Relaxed structures from a DFT study of the I2 stacking fault on (0001) in a random wurtzite Ga0.75Al0.25N alloy

They can include metastable forms and reference structures, such as a clean host or a free molecule. Learned potentials proposed many of the starting structures, and made any amorphous part.

The alloy (18 Al, 54 Ga and 72 N atoms), relaxed in r2SCAN:
144
Lattice="9.4899 -5.479 0 0 10.9579 0 -1.5816 -0.9132 15.4315" pbc="T T T"
Ga 4.744 -2.734 0.344
Ga 7.914 -2.744 0.327
Ga -0.001 -0.007 0.313
Ga 3.169 -0.006 0.313
Ga 6.323 0.008 0.335
Ga 1.586 2.74 0.317
Al 4.746 2.739 0.335
Al 7.901 2.742 0.338
Ga 0.007 5.493 0.329
Al 3.166 5.472 0.333
Ga 6.315 5.459 0.323
Ga 1.579 8.231 0.337
N 4.747 2.72 2.232
N 7.955 2.757 2.237
N 3.164 5.485 2.225
N 4.745 -2.681 2.311
N 7.866 -2.72 2.278
N -0.005 -0.038 2.272
N 3.165 -0.049 2.266
N 6.33 -0.046 2.287
N 1.57 2.726 2.266
N 0.005 5.482 2.277
N 6.325 5.483 2.271
N 1.591 8.277 2.303
Ga 7.911 -4.56 2.912
Al 3.166 -1.819 2.915
Al 6.326 -1.825 2.922
Ga 1.585 0.892 2.904
Ga 4.743 0.892 2.914
Ga 7.905 0.918 2.908
Ga -0.013 3.648 2.916
Ga 6.336 3.644 2.889
Ga 3.164 3.651 2.894
Ga 1.588 6.411 2.898
Ga 4.741 6.411 2.897
Al 0.003 9.132 2.894
N 3.169 -1.779 4.815
N 6.373 -1.805 4.824
N 3.158 3.645 4.842
N 6.323 3.652 4.831
N 1.574 6.392 4.843
N 4.742 6.406 4.841
N -0.011 9.137 4.787
N 7.914 -4.514 4.866
N 1.625 0.888 4.851
N 4.747 0.86 4.877
N 7.864 0.892 4.86
N -0.035 3.623 4.865
Ga 4.758 -2.713 5.467
Al 7.897 -2.727 5.483
Ga 0.005 0.003 5.475
Al 3.167 -0.002 5.472
Al 6.323 -0.017 5.467
Ga 1.572 2.723 5.491
Ga 4.748 2.721 5.475
Ga 7.909 2.737 5.471
Ga -0.013 5.469 5.482
Ga 3.164 5.48 5.479
Ga 6.332 5.486 5.472
Ga 1.582 8.236 5.458
N 4.786 -2.711 7.422
N 7.904 -2.697 7.392
N 0.033 0.02 7.424
N 3.116 0.025 7.373
N 6.323 -0.045 7.371
N 4.749 2.739 7.42
N 7.915 2.739 7.413
N 0 5.432 7.432
N 3.169 5.48 7.421
N 6.339 5.482 7.414
N 1.578 8.221 7.405
N 1.536 2.711 7.451
Ga 3.167 -1.813 8.032
Al 6.343 -1.822 8.023
Al 1.578 0.909 8.042
Ga 4.739 0.894 8.025
Ga 7.9 0.9 8.043
Al -0.013 3.639 8.03
Ga 3.148 3.642 8.048
Ga 1.575 6.39 8.049
Ga 7.921 -4.546 8.05
Ga 6.332 3.656 8.07
Ga 4.756 6.402 8.057
Ga 0.002 9.143 8.067
N 6.335 -1.823 9.924
N 1.534 0.877 9.948
N -0.012 3.653 9.927
N 7.912 -4.608 10.008
N 3.16 -1.831 9.974
N 4.736 0.911 9.973
N 7.903 0.97 9.994
N 3.162 3.646 9.987
N 6.368 3.676 10.026
N 1.586 6.401 9.993
N 4.797 6.366 10.007
N -0.035 9.155 10.021
Ga 7.907 -2.75 10.607
Ga 4.755 -2.739 10.61
Al -0.01 -0.005 10.615
Ga 3.148 0.001 10.619
Ga 6.329 0.002 10.609
Ga 1.566 2.723 10.596
Ga 4.757 2.743 10.619
Al 7.913 2.755 10.619
Ga -0.009 5.479 10.608
Ga 3.174 5.478 10.624
Al 6.348 5.475 10.62
Ga 1.571 8.23 10.636
N -0.034 -0.019 12.526
N 1.574 2.724 12.541
N 7.955 2.765 12.517
N 6.365 5.502 12.521
N 7.907 -2.783 12.56
N 4.707 -2.715 12.559
N 3.161 -0.041 12.57
N 6.328 0.002 12.554
N 4.748 2.739 12.563
N -0.001 5.48 12.555
N 3.164 5.478 12.567
N 1.582 8.264 12.593
Al 7.917 -4.579 13.156
Al 3.159 -1.83 13.178
Ga 6.325 -1.833 13.184
Ga 1.568 0.893 13.184
Ga 4.738 0.909 13.209
Ga 7.909 0.936 13.188
Ga -0.005 3.648 13.191
Ga 3.152 3.644 13.203
Ga 6.347 3.66 13.176
Ga 1.581 6.407 13.204
Ga 4.76 6.396 13.177
Al 0.002 9.145 13.156
N 7.913 -4.57 15.062
N 3.172 -1.83 15.072
N 6.332 -1.821 15.127
N 1.623 0.931 15.139
N 7.867 0.947 15.143
N 6.321 3.607 15.13
N 0.035 3.679 15.142
N 4.744 6.381 15.126
N 0.002 9.136 15.057
N 4.743 0.961 15.173
N 3.115 3.621 15.163
N 1.579 6.349 15.16

The alloy (18 Al, 54 Ga and 72 N atoms), relaxed in r2SCAN:
144
Lattice="9.4899 -5.479 0 0 10.9579 0 0 1.8263 15.4317" pbc="T T T"
Ga 7.908 -2.765 0.314
Ga 3.161 -0.011 0.326
Ga 6.315 -0.006 0.348
Ga 9.481 0.009 0.339
Ga 1.565 2.724 0.326
Ga 4.746 2.742 0.336
Ga 7.907 2.758 0.338
Ga 3.174 5.487 0.332
Al 6.334 5.48 0.331
Ga 1.587 8.24 0.315
Al 4.755 8.215 0.321
Al 0.004 10.963 0.314
N 6.333 5.459 2.229
N 4.75 8.225 2.215
N 0.052 10.974 2.219
N 7.912 -2.738 2.263
N 3.172 0.047 2.294
N 9.441 0.025 2.288
N 6.321 0.054 2.313
N 1.57 2.697 2.282
N 4.744 2.693 2.285
N 7.911 2.698 2.29
N 3.154 5.468 2.279
N 1.586 8.223 2.266
Ga 6.325 -1.811 2.894
Al 1.586 0.908 2.891
Al 4.743 0.917 2.916
Al 7.901 0.917 2.925
Ga 3.161 3.632 2.91
Ga 6.324 3.634 2.919
Ga 0.001 3.661 2.916
Ga 9.489 3.659 2.903
Ga 1.567 6.391 2.916
Ga 4.751 6.392 2.894
Ga 7.924 6.381 2.882
Ga 3.172 9.144 2.895
N 6.326 -1.814 4.839
N 1.572 0.916 4.784
N 7.952 0.937 4.826
N 4.749 0.959 4.816
N 4.742 6.386 4.842
N 7.908 6.391 4.826
N 3.157 9.13 4.84
N 3.204 3.629 4.856
N 6.329 3.602 4.881
N 9.447 3.634 4.857
N 0.006 3.706 4.868
N 1.546 6.365 4.865
Ga 7.915 -2.734 5.472
Ga 3.163 0.016 5.458
Ga 6.338 0.025 5.466
Al 9.478 0.015 5.483
Ga 1.586 2.741 5.476
Al 4.748 2.737 5.472
Al 7.905 2.724 5.468
Ga 3.154 5.465 5.491
Ga 6.332 5.462 5.476
Ga 1.569 8.21 5.482
Ga 4.747 8.22 5.48
Ga 0.003 10.956 5.47
N 7.92 -2.737 7.414
N 3.16 0.002 7.404
N 6.367 0.028 7.42
N 9.486 0.043 7.392
N 7.906 2.695 7.372
N 1.614 2.759 7.425
N 4.698 2.764 7.373
N 6.331 5.479 7.42
N 1.582 8.171 7.433
N 4.751 8.22 7.421
N 0.006 10.957 7.413
N 3.118 5.451 7.451
Ga 4.748 0.926 8.033
Al 7.924 0.916 8.023
Al 3.16 3.649 8.042
Ga 6.32 3.634 8.025
Ga 9.482 3.641 8.044
Ga 0.012 3.672 8.05
Al 1.568 6.378 8.03
Ga 4.731 6.381 8.048
Ga 3.157 9.131 8.049
Ga 6.338 -1.815 8.056
Ga 1.583 0.924 8.067
Ga 7.915 6.396 8.07
N 7.914 0.913 9.923
N 3.115 3.617 9.949
N 1.57 6.391 9.928
N 6.379 -1.85 10.006
N 1.544 0.936 10.02
N 4.742 0.907 9.974
N 0.002 3.61 10.007
N 6.318 3.65 9.974
N 9.486 3.711 9.996
N 4.746 6.385 9.988
N 7.951 6.418 10.026
N 3.168 9.143 9.993
Al 7.927 -2.742 10.622
Ga 3.15 0.016 10.639
Ga 6.334 -0.001 10.616
Ga 9.487 -0.013 10.608
Al 1.569 2.735 10.613
Ga 4.727 2.737 10.617
Ga 7.912 2.738 10.603
Ga 3.15 5.464 10.597
Ga 6.344 5.484 10.619
Ga 1.576 8.218 10.606
Ga 4.757 8.22 10.62
Al 0.004 10.976 10.623
N 7.94 -2.711 12.523
N 1.542 2.72 12.521
N 7.915 2.732 12.545
N 3.163 5.467 12.546
N 0.042 10.985 12.523
N 6.283 0.021 12.569
N 9.485 -0.048 12.562
N 3.156 0.055 12.595
N 4.738 2.691 12.569
N 6.342 5.478 12.563
N 1.588 8.215 12.552
N 4.746 8.221 12.559
Ga 6.336 -1.825 13.194
Al 1.577 0.933 13.168
Al 4.736 0.908 13.195
Ga 7.904 0.903 13.187
Al 0.006 3.636 13.162
Ga 3.145 3.631 13.175
Ga 6.322 3.64 13.186
Ga 1.574 6.383 13.187
Ga 4.748 6.388 13.195
Ga 7.93 6.41 13.191
Ga 0.004 9.149 13.173
Ga 3.166 9.153 13.193
N 9.486 -1.875 15.07
N 1.54 0.946 15.077
N 4.745 0.865 15.102
N 7.903 0.904 15.133
N 3.164 3.651 15.12
N 6.33 3.65 15.128
N 1.581 6.392 15.136
N 4.788 6.412 15.148
N 0 9.144 15.119
N 3.2 9.16 15.145
N 7.912 6.445 15.16
N 6.288 9.101 15.157

The alloy (18 Al, 54 Ga and 72 N atoms), relaxed in r2SCAN:
144
Lattice="9.4899 -5.479 0 0 10.9579 0 1.5816 -0.9132 15.4314" pbc="T T T"
Ga 4.75 -2.736 0.34
Ga 7.916 -2.746 0.342
Ga 3.154 -0.023 0.316
Ga 6.328 -0.001 0.33
Ga 9.492 0.02 0.341
Ga 1.566 2.737 0.326
Ga 4.752 2.742 0.33
Al 7.912 2.744 0.332
Ga 3.169 5.49 0.332
Al 6.333 5.468 0.327
Ga 9.485 5.465 0.3
Al 1.577 8.231 0.328
N 7.91 2.724 2.229
N 6.328 5.483 2.221
N 1.628 8.24 2.23
N 9.49 -5.471 2.251
N 4.756 -2.685 2.305
N 7.91 -2.685 2.309
N 3.154 -0.045 2.275
N 6.326 -0.047 2.28
N 9.494 -0.04 2.293
N 4.732 2.726 2.277
N 1.529 2.759 2.277
N 3.166 5.481 2.279
Ga 7.906 -4.549 2.893
Al 3.167 -1.83 2.895
Al 6.331 -1.822 2.917
Al 9.486 -1.822 2.924
Ga 1.582 0.919 2.909
Ga 4.743 0.891 2.908
Ga 7.905 0.897 2.917
Ga 3.145 3.646 2.916
Ga 9.5 3.648 2.881
Ga 6.327 3.651 2.897
Ga 1.579 6.402 2.907
Ga 4.753 6.407 2.898
N 7.908 -4.554 4.838
N 6.334 -1.78 4.817
N 9.536 -1.804 4.826
N 6.323 3.645 4.844
N 9.488 3.654 4.825
N 4.739 6.391 4.843
N 3.154 9.135 4.787
N 4.787 0.887 4.855
N 7.911 0.862 4.879
N 1.588 0.965 4.863
N 3.127 3.622 4.865
N 1.539 6.373 4.86
Ga 9.497 -5.472 5.472
Ga 4.746 -2.723 5.458
Ga 7.922 -2.715 5.467
Ga 3.167 0.002 5.476
Al 6.33 -0.002 5.473
Al 9.487 -0.016 5.468
Ga 4.735 2.723 5.491
Ga 7.913 2.723 5.475
Al 1.57 2.752 5.483
Ga 3.15 5.469 5.482
Ga 6.329 5.48 5.48
Ga 1.583 8.217 5.47
N 9.502 -5.476 7.413
N 4.742 -2.737 7.405
N 7.949 -2.711 7.421
N 3.195 0.02 7.425
N 6.279 0.025 7.374
N 9.487 -0.045 7.371
N 7.912 2.739 7.42
N 1.578 2.782 7.393
N 3.164 5.432 7.432
N 6.333 5.481 7.421
N 1.587 8.218 7.412
N 4.7 2.711 7.451
Ga 6.331 -1.813 8.033
Al 9.505 -1.822 8.024
Al 4.741 0.909 8.043
Ga 7.903 0.894 8.025
Al 3.15 3.639 8.03
Ga 6.311 3.643 8.048
Ga 1.574 6.38 8.042
Ga 4.739 6.39 8.049
Ga 7.92 -4.555 8.057
Ga 3.164 -1.816 8.067
Ga 1.593 0.932 8.05
Ga 9.496 3.657 8.07
N 9.497 -1.824 9.924
N 4.696 0.877 9.95
N 3.152 3.653 9.928
N 7.96 -4.591 10.007
N 3.126 -1.804 10.02
N 6.325 -1.831 9.975
N 1.584 0.869 10.008
N 7.901 0.91 9.973
N 6.326 3.648 9.988
N 9.532 3.677 10.025
N 4.749 6.403 9.993
N 1.578 6.45 9.994
Al 9.509 -5.484 10.622
Ga 4.733 -2.725 10.634
Ga 7.918 -2.74 10.614
Al 3.151 -0.007 10.615
Ga 6.311 0.001 10.617
Ga 9.496 0.001 10.608
Ga 1.579 2.727 10.603
Ga 4.73 2.724 10.597
Ga 7.923 2.743 10.615
Ga 3.154 5.48 10.608
Ga 6.337 5.483 10.624
Al 1.585 8.235 10.623
N 9.524 -5.457 12.523
N 3.123 -0.025 12.526
N 4.742 2.727 12.545
N 1.622 8.243 12.523
N 4.743 -2.685 12.588
N 7.87 -2.717 12.567
N 6.323 -0.04 12.568
N 9.501 -0.002 12.554
N 1.578 2.692 12.554
N 7.914 2.736 12.556
N 3.162 5.48 12.555
N 6.325 5.489 12.567
Ga 7.924 -4.563 13.193
Al 3.162 -1.817 13.164
Al 6.321 -1.827 13.179
Ga 9.492 -1.837 13.186
Al 1.586 0.899 13.155
Ga 4.725 0.891 13.178
Ga 7.907 0.904 13.195
Ga 3.155 3.646 13.182
Ga 6.325 3.652 13.192
Ga 9.503 3.659 13.185
Ga 1.587 6.415 13.199
Ga 4.741 6.417 13.199
N 6.335 -1.829 15.073
N 9.5 -1.828 15.128
N 1.578 0.903 15.058
N 4.743 0.907 15.129
N 7.952 0.931 15.148
N 9.448 3.625 15.149
N 3.165 3.66 15.126
N 6.361 3.676 15.143
N 3.155 9.086 15.071
N 7.913 6.344 15.152
N 1.582 6.448 15.166
N 4.707 6.423 15.152

The alloy (18 Al, 54 Ga and 72 N atoms), relaxed in r2SCAN:
144
Lattice="9.4899 -5.479 0 0 10.9579 0 0 -1.8263 15.432" pbc="T T T"
Ga 7.911 -4.572 0.32
Ga 3.154 -1.833 0.317
Ga 6.315 -1.841 0.341
Ga 9.483 -1.842 0.325
Ga 1.572 0.898 0.301
Ga 4.753 0.911 0.318
Ga 7.906 0.928 0.325
Ga 3.176 3.66 0.325
Al 6.335 3.667 0.31
Ga 1.578 6.404 0.333
Al 4.748 6.389 0.325
Al 0.005 9.14 0.312
N 6.331 3.667 2.207
N 4.739 6.444 2.228
N 0.048 9.124 2.218
N 7.919 -4.517 2.276
N 3.166 -1.876 2.282
N 6.324 -1.884 2.303
N 9.448 -1.854 2.276
N 1.593 0.903 2.25
N 4.755 0.898 2.266
N 7.899 0.907 2.271
N 3.157 3.659 2.272
N 1.566 6.435 2.287
Al 4.741 -2.74 2.897
Al 7.906 -2.74 2.917
Ga 0.003 0.002 2.899
Ga 3.171 -0.024 2.9
Ga 6.33 -0.031 2.924
Ga 9.485 -0.009 2.909
Ga 1.572 2.731 2.907
Ga 4.755 2.74 2.892
Ga 7.92 2.753 2.871
Ga 3.162 5.501 2.891
Ga 6.321 5.5 2.874
Al 1.581 8.229 2.884
N 4.748 -2.69 4.803
N 7.955 -2.714 4.822
N 4.744 2.733 4.842
N 7.906 2.75 4.819
N 3.153 5.483 4.838
N 6.323 5.496 4.824
N 1.57 8.232 4.779
N 6.332 -0.057 4.887
N 3.209 -0.025 4.851
N 9.445 -0.026 4.864
N 0.006 0.055 4.857
N 1.547 2.708 4.86
Ga 6.337 -3.625 5.461
Al 9.479 -3.639 5.485
Ga 1.586 -0.905 5.475
Al 4.749 -0.917 5.479
Al 7.906 -0.932 5.482
Ga 3.156 1.811 5.489
Ga 6.335 1.809 5.472
Ga 1.569 4.554 5.483
Ga 4.746 4.57 5.473
Ga 7.913 4.579 5.469
Ga 0 7.305 5.461
Ga 3.161 7.326 5.455
N 6.366 -3.624 7.416
N 9.486 -3.611 7.393
N 7.906 -0.96 7.38
N 1.614 -0.892 7.424
N 4.697 -0.889 7.377
N 3.118 1.798 7.45
N 6.333 1.826 7.418
N 1.583 4.517 7.433
N 4.752 4.568 7.416
N 7.92 4.571 7.41
N 0.006 7.305 7.406
N 3.159 7.308 7.401
Ga 4.748 -2.728 8.032
Al 7.923 -2.738 8.025
Al 3.159 -0.003 8.044
Ga 6.32 -0.018 8.026
Ga 9.484 -0.012 8.041
Al 1.57 2.725 8.03
Ga 4.731 2.729 8.043
Ga 3.158 5.478 8.045
Ga 0.011 0.018 8.051
Ga 7.916 2.744 8.065
Ga 6.338 5.49 8.053
Ga 1.582 8.229 8.063
N 7.914 -2.738 9.924
N 1.571 2.738 9.928
N 4.741 -2.746 9.974
N 0.003 -0.044 10.008
N 3.114 -0.035 9.95
N 6.318 -0.002 9.974
N 9.486 0.057 9.993
N 4.745 2.733 9.983
N 7.951 2.764 10.021
N 3.168 5.489 9.989
N 6.38 5.455 10.003
N 1.545 8.241 10.017
Ga 6.335 -3.653 10.613
Ga 9.487 -3.665 10.605
Al 1.57 -0.921 10.615
Ga 4.728 -0.914 10.615
Ga 7.912 -0.912 10.606
Ga 3.15 1.813 10.598
Ga 6.342 1.833 10.615
Ga 1.574 4.565 10.604
Ga 4.757 4.566 10.616
Al 7.928 4.561 10.621
Al 0.004 7.322 10.618
Ga 3.15 7.318 10.636
N 1.542 -0.938 12.525
N 3.163 1.816 12.548
N 7.942 4.588 12.523
N 0.044 7.329 12.515
N 9.483 -3.698 12.557
N 6.284 -3.63 12.564
N 4.74 -0.957 12.565
N 7.913 -0.916 12.552
N 6.337 1.829 12.558
N 1.583 4.562 12.551
N 4.748 4.568 12.553
N 3.16 7.353 12.594
Al 4.736 -2.742 13.186
Ga 7.902 -2.749 13.189
Al 0.005 -0.014 13.155
Ga 3.145 -0.021 13.175
Ga 6.32 -0.005 13.192
Ga 1.572 2.731 13.188
Ga 4.747 2.741 13.202
Ga 7.933 2.748 13.188
Ga 0.005 5.498 13.184
Ga 3.166 5.491 13.194
Ga 6.338 5.482 13.186
Al 1.578 8.227 13.167
N 9.484 -5.486 15.054
N 4.743 -2.742 15.083
N 7.897 -2.737 15.132
N 3.161 0 15.119
N 6.323 0.052 15.138
N 1.577 2.743 15.133
N 3.202 5.449 15.14
N 6.295 5.45 15.135
N 0.001 5.527 15.135
N 1.544 8.191 15.073
N 7.918 2.7 15.15
N 4.787 2.765 15.159

The alloy (18 Al, 54 Ga and 72 N atoms), relaxed in r2SCAN:
144
Lattice="9.4899 -5.479 0 0 10.9579 0 1.5816 0.9132 15.4316" pbc="T T T"
Ga 6.312 -1.825 0.325
Ga 9.493 -1.833 0.325
Ga 1.572 0.901 0.31
Ga 4.751 0.905 0.335
Ga 7.912 0.92 0.348
Ga 3.186 3.656 0.325
Al 6.338 3.66 0.314
Al 9.483 3.658 0.304
Ga 1.58 6.397 0.335
Al 4.747 6.384 0.318
Ga 7.906 6.383 0.306
Ga 3.146 9.138 0.308
N 6.339 3.643 2.213
N 9.483 3.652 2.204
N 4.735 6.4 2.216
N 6.319 -1.775 2.28
N 9.499 -1.784 2.28
N 1.623 0.9 2.268
N 4.753 0.858 2.295
N 7.91 0.858 2.308
N 3.181 3.645 2.269
N 1.539 6.372 2.285
N 7.913 6.408 2.255
N 3.146 9.18 2.267
Ga 7.906 -2.718 2.893
Al 3.17 0.005 2.891
Al 6.329 0.004 2.912
Al 9.489 -0.001 2.919
Ga 1.587 2.744 2.908
Ga 4.766 2.719 2.896
Ga 7.914 2.721 2.9
Ga 3.157 5.479 2.904
Ga 6.32 5.476 2.881
Ga 9.498 5.478 2.881
Ga 1.568 8.221 2.895
Ga 4.733 8.23 2.883
N 7.906 -2.724 4.84
N 3.155 0.008 4.784
N 6.333 0.049 4.814
N 9.537 0.023 4.824
N 4.796 2.715 4.847
N 6.318 5.47 4.833
N 9.486 5.482 4.826
N 4.729 8.216 4.833
N 7.914 2.687 4.87
N 1.588 2.793 4.865
N 3.128 5.449 4.857
N 1.532 8.196 4.853
Ga 9.496 -3.644 5.473
Ga 4.745 -0.897 5.455
Ga 7.922 -0.886 5.469
Ga 3.172 1.833 5.473
Al 6.334 1.825 5.477
Al 9.486 1.81 5.474
Ga 4.735 4.55 5.489
Ga 7.91 4.549 5.47
Al 1.572 4.58 5.487
Ga 3.145 7.294 5.48
Ga 6.324 7.307 5.471
Ga 1.582 10.043 5.465
N 9.503 -3.649 7.414
N 4.743 -0.911 7.402
N 7.949 -0.883 7.422
N 3.198 1.848 7.423
N 9.487 1.782 7.374
N 6.281 1.853 7.375
N 4.699 4.538 7.449
N 1.579 4.609 7.394
N 7.912 4.566 7.415
N 3.163 7.257 7.431
N 6.332 7.307 7.414
N 1.588 10.044 7.409
Ga 6.33 0.013 8.032
Al 9.506 0.004 8.025
Al 4.741 2.737 8.043
Ga 7.903 2.723 8.025
Al 3.152 5.466 8.031
Ga 6.312 5.469 8.043
Ga 1.575 8.207 8.042
Ga 4.739 8.216 8.045
Ga 7.919 -2.729 8.053
Ga 3.165 0.011 8.063
Ga 1.595 2.758 8.051
Ga 9.496 5.483 8.066
N 9.497 0.002 9.924
N 4.696 2.704 9.949
N 3.153 5.478 9.928
N 7.961 -2.764 10.004
N 3.126 0.023 10.017
N 6.322 -0.006 9.974
N 1.585 2.696 10.008
N 7.901 2.737 9.972
N 6.327 5.472 9.983
N 9.532 5.503 10.022
N 4.749 8.229 9.989
N 1.577 8.275 9.993
Al 9.509 -3.657 10.622
Ga 4.73 -0.9 10.636
Ga 7.917 -0.913 10.611
Al 3.152 1.819 10.615
Ga 6.311 1.827 10.615
Ga 9.494 1.828 10.607
Ga 1.579 4.554 10.604
Ga 4.733 4.551 10.597
Ga 7.924 4.57 10.615
Ga 3.156 7.306 10.605
Ga 6.338 7.306 10.617
Al 1.586 10.061 10.618
N 9.524 -3.629 12.525
N 3.124 1.803 12.526
N 4.748 4.553 12.546
N 1.624 10.066 12.514
N 4.738 -0.865 12.594
N 7.866 -0.888 12.562
N 6.323 1.785 12.564
N 9.495 1.825 12.552
N 1.577 4.521 12.556
N 7.918 4.563 12.557
N 3.165 7.303 12.552
N 6.328 7.308 12.556
Ga 7.918 -2.734 13.186
Al 3.156 0.01 13.166
Al 6.316 0 13.18
Ga 9.487 -0.008 13.187
Al 1.588 2.727 13.158
Ga 4.729 2.717 13.178
Ga 7.903 2.73 13.2
Ga 3.158 5.469 13.184
Ga 6.331 5.477 13.2
Ga 9.511 5.485 13.182
Ga 1.585 8.236 13.187
Ga 4.746 8.232 13.197
N 6.318 0.001 15.072
N 9.487 0.003 15.128
N 1.577 2.737 15.062
N 4.745 2.734 15.122
N 9.493 5.437 15.14
N 3.172 5.479 15.125
N 4.78 8.194 15.148
N 7.873 8.198 15.138
N 1.582 8.261 15.139
N 3.113 10.935 15.072
N 7.908 2.78 15.151
N 6.376 5.5 15.156

The alloy (18 Al, 54 Ga and 72 N atoms), relaxed in r2SCAN:
144
Lattice="9.4899 -5.479 0 0 10.9579 0 -1.5816 0.9132 15.4321" pbc="T T T"
Ga 3.151 -1.817 0.307
Ga 6.319 -1.825 0.327
Ga 1.569 0.89 0.32
Ga 4.75 0.904 0.341
Ga 7.905 0.927 0.334
Ga 0.006 3.637 0.313
Ga 3.184 3.655 0.327
Al 6.329 3.661 0.313
Ga 1.583 6.401 0.325
Al 4.751 6.387 0.314
Ga 7.913 6.381 0.318
Al -0.008 9.142 0.312
N 6.318 3.649 2.211
N 4.744 6.406 2.21
N -0.012 9.181 2.218
N 7.954 -4.575 2.275
N 3.155 -1.769 2.266
N 6.331 -1.777 2.281
N 1.585 0.857 2.283
N 4.747 0.855 2.303
N 7.867 0.894 2.284
N 0.013 3.639 2.26
N 3.174 3.64 2.273
N 1.57 6.4 2.273
Ga 4.738 -2.722 2.881
Ga 7.908 -2.733 2.909
Al 0.006 -0.002 2.885
Al 3.163 0.007 2.905
Al 6.326 0.002 2.92
Ga 1.592 2.712 2.903
Ga 4.758 2.714 2.912
Ga 7.905 2.746 2.886
Ga -0.013 5.471 2.91
Ga 3.167 5.482 2.896
Ga 6.329 5.482 2.872
Ga 1.568 8.244 2.884
N 4.742 -2.725 4.831
N -0.007 0.005 4.779
N 6.376 0.024 4.824
N 3.169 0.05 4.808
N 7.865 2.718 4.846
N 3.16 5.472 4.845
N 6.32 5.483 4.819
N 1.566 8.223 4.834
N 7.913 -2.685 4.865
N 1.629 2.711 4.853
N 4.755 2.684 4.878
N -0.035 5.446 4.862
Ga 6.33 -3.644 5.471
Ga 1.582 -0.894 5.457
Ga 4.758 -0.886 5.463
Al 7.898 -0.9 5.49
Ga 0.006 1.83 5.473
Al 3.172 1.824 5.479
Al 6.328 1.81 5.475
Ga 1.573 4.549 5.491
Ga 4.75 4.547 5.474
Ga 7.908 4.565 5.46
Ga -0.016 7.294 5.479
Ga 3.16 7.31 5.473
N 6.338 -3.648 7.412
N 1.579 -0.91 7.402
N 4.785 -0.883 7.418
N 7.904 -0.87 7.396
N 0.032 1.847 7.423
N 6.325 1.781 7.374
N 3.117 1.852 7.376
N 4.749 4.565 7.419
N 7.914 4.565 7.405
N 0 7.258 7.43
N 3.168 7.309 7.416
N 1.536 4.538 7.451
Ga 3.167 0.012 8.033
Al 6.342 0.004 8.025
Al 1.577 2.736 8.042
Ga 4.74 2.722 8.025
Ga 7.901 2.729 8.041
Al -0.012 5.466 8.031
Ga 3.148 5.47 8.043
Ga 1.575 8.218 8.046
Ga 4.756 -2.728 8.053
Ga 7.92 -2.722 8.05
Ga 0 0.011 8.063
Ga 6.333 5.483 8.065
N 6.333 0.003 9.924
N 1.532 2.704 9.948
N -0.01 5.478 9.929
N 4.798 -2.764 10.004
N 7.911 -2.784 10.008
N -0.037 0.022 10.017
N 3.16 -0.006 9.975
N 4.737 2.737 9.972
N 7.905 2.796 9.992
N 3.163 5.473 9.984
N 6.369 5.503 10.022
N 1.586 8.229 9.991
Al 6.346 -3.658 10.621
Ga 1.568 -0.9 10.636
Ga 4.754 -0.914 10.612
Ga 7.906 -0.926 10.604
Al -0.012 1.819 10.614
Ga 3.146 1.827 10.614
Ga 6.33 1.828 10.607
Ga 1.569 4.55 10.597
Ga 4.76 4.571 10.614
Al 7.912 4.582 10.618
Ga -0.007 7.306 10.606
Ga 3.176 7.307 10.618
N 6.361 -3.631 12.524
N -0.039 1.801 12.525
N 1.584 4.551 12.547
N 7.95 4.588 12.514
N 7.905 -0.96 12.556
N 1.576 -0.863 12.593
N 4.704 -0.889 12.563
N 3.157 1.785 12.563
N 6.331 1.826 12.553
N 4.754 4.565 12.556
N 0.002 7.304 12.553
N 3.167 7.309 12.557
Al 7.915 -2.755 13.156
Ga 4.759 -2.734 13.188
Al -0.007 0.009 13.166
Al 3.155 0 13.18
Ga 6.325 -0.008 13.185
Ga 1.564 2.714 13.182
Ga 4.735 2.732 13.196
Ga 7.912 2.759 13.188
Ga -0.005 5.469 13.183
Ga 3.166 5.477 13.199
Ga 6.347 5.485 13.185
Ga 1.585 8.234 13.195
N 7.907 -2.751 15.057
N 3.161 0.002 15.073
N 6.329 0.005 15.126
N 1.577 2.73 15.131
N 4.736 2.784 15.145
N 7.908 2.787 15.142
N 6.326 5.435 15.143
N 0.009 5.48 15.125
N 1.622 8.198 15.145
N 4.719 8.197 15.143
N -0.049 10.93 15.07
N 3.207 5.502 15.154
